Relaxed structures: amorphous SiO2/HfO2 with an oxide layer of 75% Ti and 25% Pa

Each slab has the added oxide between SiO2 below and HfO2 above. Learned potentials melted, quenched and relaxed it. DFT then relaxed only its middle, for up to 12 steps.

A slab (Hf24O113Pa2Si24Ti6), relaxed in r2SCAN:
169
Lattice="10.5 0 0 0 10.5 0 0 0 29" pbc="T T F"
O 6.88 1.986 5.261
O 9.453 3.037 5.25
O 0.9 5.006 5.354
O 8.8 5.603 5.475
O 7.811 8.13 5.496
O 8.746 0.333 5.634
O 3.539 5.602 5.652
Si 8.409 1.913 5.837
O 6.226 5.941 5.754
O 4.389 0.881 5.913
Si 9.922 4.499 5.871
O 1.839 7.519 5.865
O 4.967 3.49 5.96
Si 2.026 5.938 6.118
Si 7.684 6.596 6.097
Si 5.539 1.998 6.184
O 10.185 8.838 6.183
Si 8.664 9.329 6.244
O 2.057 10.131 6.165
Si 4.941 5.082 6.271
Si 1.22 8.806 6.607
Si 3.386 0.126 6.955
O 8.416 2.32 7.408
O 10.035 4.465 7.5
O 3.985 9.291 7.641
O 5.978 1.661 7.729
O 1.813 5.718 7.719
O 7.998 6.759 7.712
O 8.048 9.364 7.764
O 4.933 5.23 7.874
O 3.024 1.074 8.198
O 1.264 8.725 8.229
O 1.68 3.224 8.297
Si 0.859 4.606 8.414
O 5.887 7.891 8.423
Si 7.259 2.281 8.523
Si 7.469 8.053 8.564
O 6.772 3.772 8.944
Si 4.512 8.521 8.942
Si 2.825 2.411 9.022
O 4.216 3.135 9.217
Si 5.279 4.349 9.161
O 3.619 7.37 9.64
Si 0.908 8.856 9.806
O 7.867 1.694 9.935
O 0.508 5.031 9.913
O 9.84 8.843 10.072
O 4.991 9.511 10.128
O 7.574 8.044 10.174
O 2.132 2.197 10.449
O 1.466 10.24 10.454
O 5.129 5.102 10.564
O 1.41 7.651 10.774
O 8.994 3.852 11.078
Si 2.946 7.31 11.128
Si 8.886 8.031 11.102
Si 1.181 1.147 11.177
Si 10.047 5.076 11.223
O 10.133 1.498 11.348
Si 8.666 2.274 11.26
O 9.262 6.486 11.337
Si 4.884 9.376 11.735
O 3.062 5.97 12.034
O 3.556 8.503 12.045
O 4.662 0.419 12.081
O 4.211 2.9 12.153
Ti 4.49 4.708 12.227
O 0.459 4.942 12.546
O 8.752 8.844 12.514
O 2.011 1.285 12.626
O 7.86 2.07 12.645
O 6.079 8.759 12.619
Si 3.716 1.493 12.727
O 6.048 5.109 13.032
Ti 7.47 8.863 13.813
O 3.509 4.369 14.104
O 7.508 7.06 14.218
O 6.796 0.161 14.306
O 3.659 1.22 14.302
Pa 1.537 5.409 14.33
Si 6.88 5.589 14.334
Ti 7.283 1.847 14.42
Ti 1.676 1.771 14.612
O 7.895 4.33 14.684
O 0.541 0.524 14.8
O 0.657 3.283 14.834
O 1.94 7.344 14.938
O 10.19 5.53 15.382
O 8.73 1.865 15.54
O 5.686 2.373 15.517
O 5.774 5.648 15.523
Ti 9.391 3.976 15.757
O 8.159 9.216 15.804
Pa 4.486 4.09 16.067
O 3.275 9.529 16.133
O 2.718 2.174 16.2
Hf 9.72 0.014 16.298
Hf 4.306 0.621 16.275
O 2.662 5.154 16.315
Ti 2.063 8.184 16.568
O 0.553 9.138 16.625
O 8.772 4.329 17.444
O 5.806 10.4 17.454
O 0.374 1.101 17.671
Hf 7.279 8.994 17.678
O 5.956 4.351 17.785
O 0.887 6.959 17.837
O 3.337 7.301 17.839
O 6.11 7.314 17.884
O 0.886 3.923 18.007
Hf 1.986 2.212 18.145
O 3.664 1.032 18.208
O 8.622 7.524 18.222
O 8.735 10.294 18.188
O 3.478 3.685 18.299
Hf 7.472 5.77 18.309
Hf 2.271 5.58 18.376
Hf 10.244 7.323 19.409
Hf 4.698 7.513 19.415
Hf 5.062 0.226 19.479
Hf 10.039 0.587 19.513
Hf 9.97 3.908 19.495
Hf 5.035 4.018 19.55
O 8.966 2.252 19.686
O 8.905 5.576 19.737
O 3.805 9.225 19.737
O 3.744 5.709 19.79
O 6.421 9.183 19.802
O 5.78 2.159 19.936
O 0.406 9.179 19.883
O 1.115 2.065 19.979
O 0.961 5.634 20.001
O 6.297 5.643 19.975
O 5.041 0.411 21.624
O 10.29 0.408 21.62
O 5.04 3.908 21.624
O 10.289 3.903 21.616
O 5.04 7.408 21.623
O 10.288 7.407 21.616
O 2.321 0.407 21.815
O 7.57 0.413 21.818
O 2.32 3.91 21.811
O 7.569 3.91 21.818
O 2.319 7.408 21.816
O 7.569 7.412 21.823
Hf 1.205 2.158 22.097
Hf 6.455 2.161 22.107
Hf 1.207 5.656 22.098
Hf 6.457 5.66 22.108
Hf 1.207 9.158 22.1
Hf 6.458 9.162 22.106
Hf 3.793 0.408 23.207
Hf 9.044 0.41 23.207
Hf 3.791 3.908 23.207
Hf 9.045 3.908 23.205
Hf 3.793 7.407 23.208
Hf 9.047 7.408 23.208
O 2.648 2.16 23.623
O 5.09 2.158 23.584
O 7.899 2.161 23.632
O 10.343 2.159 23.576
O 2.648 5.658 23.628
O 5.091 5.659 23.582
O 7.901 5.659 23.634
O 10.343 5.656 23.573
O 2.649 9.159 23.63
O 5.091 9.157 23.579
O 7.901 9.164 23.633
O 10.343 9.153 23.576

A slab (Hf24O113Pa2Si24Ti6), relaxed in r2SCAN:
169
Lattice="10.5 0 0 0 10.5 0 0 0 30" pbc="T T F"
O 8.882 0.385 5.468
O 0.942 1.291 5.561
O 3.593 0.827 5.695
O 0.524 9.231 5.69
O 6.196 0.616 5.78
O 0.556 6.672 5.922
Si 10.387 0.167 6.048
O 2.601 3.229 6.203
Si 7.65 1.052 6.314
Si 2.325 1.642 6.304
O 7.774 2.646 6.261
O 9.667 4.363 6.419
O 2.803 8.039 6.427
Si 1.197 8.036 6.543
O 5.389 7.23 6.61
Si 4.857 0.524 6.678
O 7.023 5.058 6.684
Si 8.195 3.984 7.04
O 4.294 5.002 7.015
Si 0.125 5.529 6.989
Si 5.708 5.776 7.271
Si 4.173 8.086 7.287
Si 2.924 4.26 7.418
O 4.696 9.592 7.38
O 1.544 5.079 7.649
O 10.269 0.291 7.658
O 7.701 0.554 7.865
O 2.305 1.253 7.907
O 4.858 1.587 7.936
O 9.619 6.216 8.082
O 0.794 8.129 8.14
O 8.339 3.732 8.637
O 8.791 8.791 8.562
Si 8.999 10.402 8.568
Si 3.509 1.893 8.814
O 3.242 3.494 8.823
O 3.883 7.493 8.781
Si 9.894 7.629 8.819
O 5.988 5.991 8.859
Si 4.893 6.717 9.786
O 8.941 0.361 10.112
Si 8.184 3.521 10.214
O 3.739 1.54 10.395
O 10.075 7.409 10.419
O 7.178 2.277 10.492
O 4.145 5.587 10.623
O 6.308 10.296 10.633
O 9.676 3.099 10.676
O 5.679 7.772 10.691
Si 7.565 0.769 10.898
O 7.66 4.748 11.134
O 1.522 2.144 11.357
Si 5.571 9.143 11.501
O 1.423 8.863 11.595
Si 3.094 2.196 11.755
Si 0.246 2.963 11.846
Si 0.059 8.018 11.838
O 4.043 9.565 11.832
O 3.512 3.689 12.185
O 0.64 4.44 12.345
Ti 3.983 5.455 12.418
O 3.302 7.186 12.425
O 7.889 0.65 12.488
Si 2.808 8.697 12.453
O 9.368 8.888 12.519
Si 7.253 4.795 12.721
O 5.736 5.327 12.92
O 6.446 8.866 12.851
O 0.365 6.909 12.994
O 10.154 2.176 13.134
O 3.349 1.472 13.229
O 7.376 3.264 13.332
Si 0.848 5.475 13.539
O 8.289 5.686 13.566
Ti 8.006 9.374 13.575
Ti 8.534 1.959 13.833
O 2.431 9.244 13.927
O 2.378 5.465 14.036
O 8.198 0.311 14.818
O 0.043 5.124 14.935
O 4.452 7.088 15.014
O 8.022 8.078 15.068
Pa 3.426 2.095 15.262
O 4.051 4.121 15.372
O 0.164 9.244 15.44
Si 1.808 9.232 15.403
O 5.771 9.74 15.369
Hf 8.762 6.157 15.45
O 8.958 2.541 15.571
Hf 5.99 7.842 15.812
O 1.518 2.684 15.877
O 6.815 5.729 15.87
Hf 2.968 6.092 15.941
O 2.35 0.164 16.068
O 5.673 2.349 16.062
O 2.195 7.913 16.231
Hf 6.826 0.61 16.322
Ti 10.187 3.594 16.32
Ti 5.659 4.366 16.39
O 9.037 4.785 16.903
Ti 9.574 9.124 16.934
O 4.576 5.694 17.195
O 9.378 7.31 17.343
O 7.934 9.721 17.334
O 10.153 0.374 17.516
O 3.47 2.229 17.6
O 1.956 5.481 17.627
O 5.26 0.153 17.651
O 5.912 7.812 17.855
Pa 1.537 1.225 18.012
O 0.003 2.884 18.083
O 7.238 1.524 18.18
O 6.03 4.007 18.186
Hf 5.274 2.033 18.61
O 2.062 9.821 18.741
Hf 5.452 5.952 18.991
Hf 5.246 9.311 19.109
Hf 8.69 0.457 19.222
O 9.728 9.079 19.213
O 10.213 5.283 19.387
Hf 9.318 7.029 19.401
Hf 1.906 5.554 19.566
O 4.2 0.599 19.741
O 3.882 4.664 19.652
O 4.176 7.557 19.679
O 7.437 6.213 19.805
O 0.356 0.95 19.945
O 7.135 9.718 19.881
Hf 10.112 3.403 20.027
O 0.933 7.39 20.056
O 8.357 2.263 20.242
Hf 1.026 9.374 20.307
O 1.48 3.773 20.381
O 5.518 2.465 20.787
O 5.389 5.852 21.183
O 5.217 9.343 21.301
O 8.833 7.624 21.501
O 8.841 0.281 21.56
Hf 4.276 4.104 21.605
O 8.861 4.269 21.561
O 2.707 9.39 21.62
Hf 4.429 0.732 21.728
O 2.901 5.916 21.678
O 3.131 2.349 21.779
Hf 4.383 7.549 21.752
Hf 7.288 2.381 21.949
Hf 7.288 5.885 21.949
Hf 7.288 9.382 21.952
O 6.398 0.632 22.574
O 0.373 2.372 22.606
O 6.4 4.133 22.567
O 0.372 5.878 22.608
O 6.397 7.632 22.576
O 0.372 9.376 22.617
Hf 9.81 0.63 23.322
Hf 9.812 4.131 23.309
Hf 9.81 7.631 23.318
O 3.45 0.628 23.495
Hf 2.124 2.377 23.542
O 3.453 4.132 23.494
Hf 2.125 5.879 23.544
O 3.454 7.631 23.505
Hf 2.125 9.376 23.547
O 8.596 2.38 23.669
O 8.594 5.875 23.664
O 8.593 9.376 23.675
O 1.085 0.631 24.391
O 1.085 4.126 24.382
O 1.084 7.625 24.389

A slab (Hf24O113Pa2Si24Ti6), relaxed in r2SCAN:
169
Lattice="10.5 0 0 0 10.5 0 0 0 29" pbc="T T F"
O 8.595 2.858 5.171
O 0.786 3.398 5.347
O 10.207 0.818 5.435
O 5.875 2.416 5.492
O 2.65 5.409 5.509
O 3.262 2.797 5.645
O 3.583 8.041 5.719
O 1.741 9.798 5.711
Si 10.053 2.413 5.773
O 4.184 0.282 5.931
Si 7.246 3.088 6.072
Si 2.167 3.931 6.05
O 9.866 8.601 6.129
Si 4.482 1.883 6.176
Si 0.245 10.005 6.245
O 5.073 6.066 6.283
Si 3.532 6.531 6.323
O 7.477 7.368 6.321
Si 3.209 9.513 6.306
O 7.181 4.684 6.354
Si 6.567 6.095 6.857
Si 8.673 8.107 7.153
O 10.048 2.59 7.383
O 7.49 2.323 7.481
O 2.063 4.099 7.684
O 4.572 2.184 7.765
O 2.935 6.519 7.843
O 0.291 10.341 7.835
O 3.147 9.309 7.909
O 8.343 9.506 7.948
Si 8.811 2.454 8.403
O 8.938 7.068 8.422
O 6.499 6.269 8.478
Si 2.335 5.307 8.755
Si 9.527 10.202 8.845
Si 4.058 2.928 9.146
O 9.006 1.157 9.272
O 3.73 4.529 9.334
O 0.921 8.108 9.334
Si 2.36 8.951 9.287
O 8.582 3.695 9.411
Si 7.693 6.85 9.449
O 2.681 2.183 9.562
O 1.306 5.642 9.9
O 7.15 8.262 10.026
O 2.018 10.269 10.114
O 5.207 2.512 10.226
O 3.012 7.813 10.327
O 9.646 9.628 10.376
Si 1.507 7.131 10.545
O 8.301 5.924 10.633
Si 2.345 1.187 10.771
Si 8.582 4.333 10.899
O 6.001 0.106 11.017
Si 6.584 9.113 11.278
Si 5.157 1.442 11.45
O 1.121 1.763 11.601
O 9.932 3.804 11.637
O 3.63 0.977 11.721
O 5.428 8.144 11.828
Si 9.271 10.126 11.887
O 9.141 1.244 12.04
O 7.43 3.951 11.96
O 1.104 6.926 12.081
Si 10.311 2.364 12.319
O 7.85 9.37 12.296
O 5.18 5.545 12.73
O 5.566 2.246 12.794
Si 4.876 7.115 12.928
O 10.39 9.597 12.929
Ti 6.1 3.958 13.15
O 3.346 7.441 13.274
Si 1.862 6.828 13.547
O 0.123 2.566 13.884
O 2.005 5.35 14.203
O 5.744 7.676 14.224
O 8.6 6.036 14.483
O 1.036 7.849 14.499
Ti 10.399 9.236 14.723
O 9.139 0.476 14.803
O 6.6 4.108 14.877
Ti 7.522 7.313 14.898
O 8.656 8.654 15.31
O 6.447 1.54 15.362
Ti 7.531 0.102 15.657
Hf 10.487 1.662 15.675
O 4.105 3.604 15.836
Ti 2.774 4.745 15.893
O 0.88 10.294 15.925
Pa 9.75 4.83 16.049
O 3.746 6.466 16.003
Ti 4.961 7.729 16.106
O 6.124 9.443 16.138
O 8.933 2.968 16.157
O 1.161 3.366 16.221
O 6.494 6.702 16.319
O 0.686 6.167 16.378
Pa 6.169 3.036 16.715
O 7.919 0.56 17.344
O 8.139 5.159 17.594
O 10.46 1.372 17.881
O 2.599 4.78 17.851
O 2.419 8.304 17.942
O 2.486 1.287 18.003
O 5.356 1.294 17.962
O 5.46 4.672 17.994
O 5.079 8.108 17.985
O 10.434 8.312 18.05
O 0.045 4.671 18.222
O 7.616 8.203 18.196
Hf 1.235 6.626 18.342
Hf 6.44 9.893 18.301
Hf 1.291 10.024 18.253
Hf 1.348 2.994 18.38
Hf 6.645 6.421 18.417
O 7.999 2.927 19.201
Hf 3.951 1.328 19.511
Hf 9.088 1.28 19.469
Hf 9.036 4.612 19.546
Hf 4.014 4.695 19.536
Hf 3.742 8.249 19.569
Hf 9.114 8.278 19.558
O 2.744 6.468 19.732
O 2.706 10.019 19.746
O 7.926 10.13 19.73
O 2.729 3.074 19.794
O 8 6.364 19.88
O 5.204 9.957 19.928
O 0.002 10.064 19.91
O 10.487 2.913 20.008
O 5.266 6.459 19.974
O 0.009 6.584 19.975
O 5.16 3.002 20.053
O 4.087 1.245 21.649
O 9.338 1.251 21.643
O 4.083 4.748 21.647
O 9.332 4.75 21.644
O 4.086 8.249 21.65
O 9.335 8.242 21.647
O 1.363 1.244 21.845
O 6.615 1.245 21.836
O 1.361 4.745 21.849
O 6.611 4.745 21.837
O 1.363 8.239 21.848
O 6.612 8.246 21.838
Hf 0.248 2.994 22.131
Hf 5.497 2.994 22.128
Hf 0.246 6.492 22.137
Hf 5.496 6.495 22.127
Hf 0.25 9.992 22.13
Hf 5.496 9.995 22.131
Hf 2.834 1.242 23.234
Hf 8.084 1.245 23.226
Hf 2.835 4.743 23.235
Hf 8.081 4.744 23.228
Hf 2.834 8.241 23.237
Hf 8.082 8.244 23.229
O 4.127 2.994 23.601
O 9.375 2.997 23.599
O 4.13 6.495 23.603
O 9.376 6.494 23.608
O 4.128 9.997 23.606
O 9.376 9.998 23.597
O 1.686 2.993 23.661
O 6.934 2.995 23.654
O 1.687 6.492 23.667
O 6.935 6.495 23.652
O 1.685 9.991 23.66
O 6.935 9.995 23.655

A slab (Hf24O113Pa2Si24Ti6), relaxed in r2SCAN:
169
Lattice="10.5 0 0 0 10.5 0 0 0 29" pbc="T T F"
O 2.804 2.815 5.276
O 8.186 3.61 5.257
O 5.684 2.677 5.423
O 4.209 0.537 5.487
O 9.304 6.249 5.513
O 7.726 0.898 5.641
O 0.268 4.088 5.597
O 0.856 7.983 5.698
Si 4.201 2.12 5.849
Si 7.235 2.443 5.931
Si 9.264 4.665 5.93
O 8.827 8.846 5.94
O 6.186 9.282 5.919
O 3.549 8.567 6.006
Si 1.425 3.113 6.167
Si 9.853 7.605 6.25
Si 4.667 9.713 6.307
Si 7.643 9.903 6.332
O 0.707 1.694 6.561
Si 2.077 8.446 6.682
O 1.689 9.894 7.286
O 4.124 2.274 7.454
O 8.797 4.752 7.485
O 7.365 2.613 7.554
O 1.978 3.761 7.553
Si 0.971 0.713 7.844
O 2.145 7.383 7.915
O 10.065 7.369 7.876
O 4.688 10.034 7.896
O 7.71 10.076 7.943
Si 2.926 2.761 8.421
Si 7.881 3.848 8.472
O 10.11 0.345 8.607
O 6.675 4.973 8.693
O 1.993 1.491 8.851
Si 0.854 7.152 8.879
O 5.214 7.402 8.861
Si 4.889 9.011 9.154
Si 8.685 10.373 9.186
Si 5.993 6.13 9.611
O 3.631 3.27 9.761
O 8.576 3.442 9.85
O 0.817 5.809 9.862
O 0.819 8.441 9.91
O 6.115 9.572 10.044
O 8.741 9.006 10.062
O 3.597 9.273 10.091
O 8.074 0.956 10.212
O 6.19 2.797 10.639
O 5.008 5.27 10.556
O 7.074 6.821 10.614
Si 7.76 2.402 10.815
Si 4.813 3.673 10.778
Ti 7.252 8.576 10.985
Si 0.936 5.698 11.54
Si 0.67 8.533 11.524
Si 3.588 9.326 11.707
O 2.495 5.456 11.863
O 0.212 7.065 11.985
O 2.142 8.732 12.139
O 8.373 2.498 12.295
O 4.358 3.483 12.313
O 4.874 8.512 12.254
O 10.195 9.603 12.299
O 3.505 0.27 12.496
O 0.252 4.73 12.745
O 7.567 9.148 12.713
Ti 3.523 4.786 13.263
Si 9.033 9.29 13.413
O 4.782 6.045 13.574
Si 8.09 2.844 13.856
O 7.815 4.441 14.025
O 9.327 7.803 13.974
Hf 5.427 8.056 14.148
Ti 2.852 0.047 14.191
O 2.051 3.45 14.217
Si 0.97 4.678 14.234
O 6.702 2.115 14.287
O 2.088 5.894 14.471
O 6.924 6.727 14.521
O 3.264 8.808 14.54
Ti 6.132 5.014 14.692
O 8.879 10.274 14.689
O 1.142 0.339 14.83
O 9.227 2.292 14.896
O 4.394 4.09 14.983
O 6.02 9.679 15.025
O 3.702 1.238 15.263
O 10.465 4.772 15.51
Hf 7.025 0.67 15.589
Pa 8.962 6.614 15.566
Ti 3.227 2.879 15.784
Hf 2.673 7.335 15.847
O 4.751 7.463 16.023
O 0.483 7.597 15.975
Pa 10.293 0.95 16.272
O 6.516 4.752 16.41
O 1.607 2.818 16.83
O 7.688 7.585 16.811
O 5.904 1.256 17.11
O 8.422 0.45 17.151
O 2.498 8.704 17.351
O 4.079 3.112 17.507
O 1.835 6.041 17.543
O 9.668 2.746 17.605
O 9.71 6.085 17.748
Hf 0.456 4.326 17.75
O 4.401 5.906 17.778
O 10.359 9.634 17.761
Hf 5.771 7.529 17.905
Ti 5.591 4.32 18.043
Hf 0.646 7.809 18.028
O 5.127 9.575 18.2
Si 5.775 0.561 18.538
O 6.784 3.215 18.795
O 6.634 5.811 18.77
O 2.246 0.717 18.955
Hf 3.194 9.441 19.143
Hf 8.723 9.722 19.101
Hf 3.057 2.52 19.188
O 7.355 8.172 19.216
Hf 8.53 2.482 19.26
O 1.815 4.157 19.268
Hf 3.106 5.979 19.266
Hf 8.415 6.344 19.321
O 7.178 0.594 19.359
O 4.663 1.082 19.629
O 9.524 4.348 19.623
O 1.972 7.796 19.596
O 4.425 4.293 19.741
O 4.506 7.661 19.65
O 9.809 7.894 19.679
O 9.725 0.875 19.765
O 3.351 6.089 21.349
O 3.346 2.583 21.35
O 8.597 2.591 21.353
O 8.599 6.087 21.355
O 3.349 9.594 21.354
O 8.601 9.588 21.354
O 0.625 2.589 21.549
O 5.875 2.586 21.547
O 0.627 6.087 21.543
O 5.879 9.588 21.544
O 5.877 6.089 21.551
O 0.627 9.588 21.551
Hf 4.76 0.837 21.837
Hf 10.013 0.837 21.837
Hf 4.764 4.337 21.833
Hf 10.011 4.338 21.838
Hf 4.765 7.839 21.835
Hf 10.013 7.837 21.838
Hf 2.098 2.586 22.937
Hf 7.346 2.587 22.937
Hf 2.099 6.086 22.933
Hf 7.349 6.087 22.941
Hf 2.099 9.587 22.939
Hf 7.348 9.587 22.937
O 3.392 0.839 23.313
O 8.64 0.84 23.308
O 3.393 4.337 23.303
O 8.642 4.339 23.313
O 3.393 7.839 23.305
O 8.643 7.837 23.311
O 0.95 0.838 23.365
O 6.199 0.837 23.364
O 0.952 4.34 23.363
O 6.201 4.337 23.362
O 0.952 7.835 23.364
O 6.202 7.841 23.365

A slab (Hf24O113Pa2Si24Ti6), relaxed in r2SCAN:
169
Lattice="10.5 0 0 0 10.5 0 0 0 29" pbc="T T F"
O 7.322 1.73 5.237
O 6.641 9.567 5.317
O 9.236 10.458 5.346
O 7.495 7.1 5.503
O 0.609 8.67 5.462
O 7.77 4.581 5.555
O 1.306 0.767 5.705
Si 7.697 0.242 5.789
O 10.034 6.24 5.768
O 4.83 7.526 5.904
O 2.22 6.694 5.962
Si 6.352 8.117 6.049
Si 0.179 10.134 6
Si 7.357 3.101 6.143
Si 8.454 5.959 6.145
O 3.028 2.708 6.176
O 4.219 4.967 6.265
Si 0.727 7.261 6.263
Si 3.73 6.478 6.529
O 5.844 3.1 6.761
Si 1.938 1.7 6.878
Si 4.263 3.494 6.932
O 8.655 2.882 7.072
O 7.672 0.173 7.423
O 6.643 8.289 7.632
O 0.143 10.117 7.63
O 0.671 2.4 7.678
O 8.443 6.073 7.778
O 0.541 7.594 7.863
O 2.887 0.908 7.964
O 3.634 6.554 8.127
Si 9.725 2.888 8.259
Si 7.491 9.409 8.432
O 3.903 3.24 8.524
Si 0.024 8.908 8.711
O 10.012 4.357 8.894
O 8.909 8.862 8.98
Si 3.416 1.826 9.222
Si 9.127 5.657 9.185
O 9.186 2.043 9.574
Si 3.873 7.099 9.617
O 6.574 9.839 9.678
O 4.204 8.687 9.792
O 4.467 0.874 10.013
O 7.796 5.438 10.04
O 10.157 6.565 10.023
O 0.834 8.82 10.102
O 2.253 2.338 10.243
O 5.126 6.234 10.15
O 2.473 6.793 10.38
Si 5.117 9.913 10.359
Si 0.953 7.283 10.68
Si 6.515 5.849 10.887
Si 9.191 1.638 11.165
O 0.022 0.673 11.301
Si 2.246 3.212 11.616
O 7.807 0.95 11.664
O 1.311 4.529 11.699
O 6.261 4.501 11.704
O 3.734 3.752 11.829
O 6.898 7.133 11.785
O 5.332 9.771 11.993
O 9.413 2.835 12.27
O 0.735 7.051 12.268
O 2.451 10.203 12.364
Si 1.136 0.648 12.47
Si 5.129 3.835 12.605
O 1.734 2.17 12.764
O 5.611 2.355 12.942
Si 1.059 5.593 12.922
Ti 6.598 0.782 13.064
Ti 6.223 8.133 13.113
O 4.175 7.759 13.543
O 7.415 9.312 13.665
Ti 3.656 9.713 13.72
O 4.878 4.995 13.801
O 10.365 5.007 13.831
O 2.381 5.785 13.823
O 0.358 0.358 13.867
Ti 9.372 3.49 13.976
O 7.707 4.096 14.328
Si 3.843 6.263 14.262
O 5.067 0.226 14.377
O 7.441 1.336 14.559
O 6.457 7.13 14.608
O 2.616 9.944 15.091
O 9.997 2.619 15.501
Ti 7.747 8.46 15.601
Pa 1.103 1.069 15.655
Pa 6.554 5.046 15.737
O 2.513 2.51 15.8
O 4.107 6.294 15.822
O 9.2 9.466 15.912
Ti 6.282 0.997 15.953
O 8.312 6.414 16.01
O 5.483 2.857 16.204
O 6.53 9.677 16.178
O 7.723 1.215 17.422
O 2.498 0.736 17.545
Hf 3.708 2.616 17.465
O 7.866 4.326 17.477
O 5.043 0.824 17.63
O 10.386 0.989 17.646
O 5.546 5.174 17.57
O 2.937 4.499 17.727
O 2.591 8.056 17.675
O 7.837 8.079 17.683
O 10.4 4.51 17.779
O 10.319 7.975 17.809
O 5.099 8.064 17.83
Hf 9.134 6.267 17.923
Hf 3.825 6.366 17.928
Hf 9.161 2.784 17.966
Hf 9.087 9.716 17.967
Hf 3.797 9.654 18.133
Hf 6.454 1.098 19.186
O 2.395 2.635 19.218
Hf 1.372 4.477 19.192
Hf 6.519 4.499 19.24
Hf 1.227 7.958 19.242
Hf 6.491 8.024 19.236
Hf 1.257 0.958 19.276
O 7.678 6.223 19.346
O 5.149 2.846 19.432
O 2.384 6.254 19.431
O 7.603 9.889 19.366
O 7.731 2.759 19.457
O 10.38 2.687 19.644
O 2.408 9.74 19.594
O 10.349 9.791 19.645
O 5.106 6.258 19.704
O 10.39 6.251 19.692
O 5.109 9.806 19.707
O 1.014 1.018 21.343
O 6.263 1.018 21.332
O 1.013 4.516 21.339
O 6.261 4.521 21.332
O 1.015 8.022 21.338
O 6.263 8.017 21.33
O 3.735 1.021 21.525
O 8.988 1.019 21.532
O 3.732 4.519 21.524
O 8.987 4.52 21.532
O 3.736 8.019 21.532
O 8.985 8.022 21.527
Hf 4.852 2.771 21.811
Hf 10.104 2.77 21.824
Hf 4.849 6.268 21.814
Hf 10.1 6.272 21.817
Hf 4.852 9.771 21.812
Hf 10.104 9.769 21.823
Hf 2.27 1.018 22.923
Hf 7.516 1.017 22.918
Hf 2.266 4.517 22.922
Hf 7.513 4.519 22.918
Hf 2.266 8.019 22.922
Hf 7.513 8.018 22.917
O 0.971 2.77 23.3
O 3.415 2.769 23.341
O 6.22 2.772 23.285
O 8.661 2.769 23.345
O 0.968 6.273 23.29
O 3.41 6.265 23.342
O 6.215 6.27 23.289
O 8.658 6.271 23.341
O 0.974 9.768 23.297
O 3.416 9.772 23.341
O 6.22 9.77 23.286
O 8.662 9.767 23.345
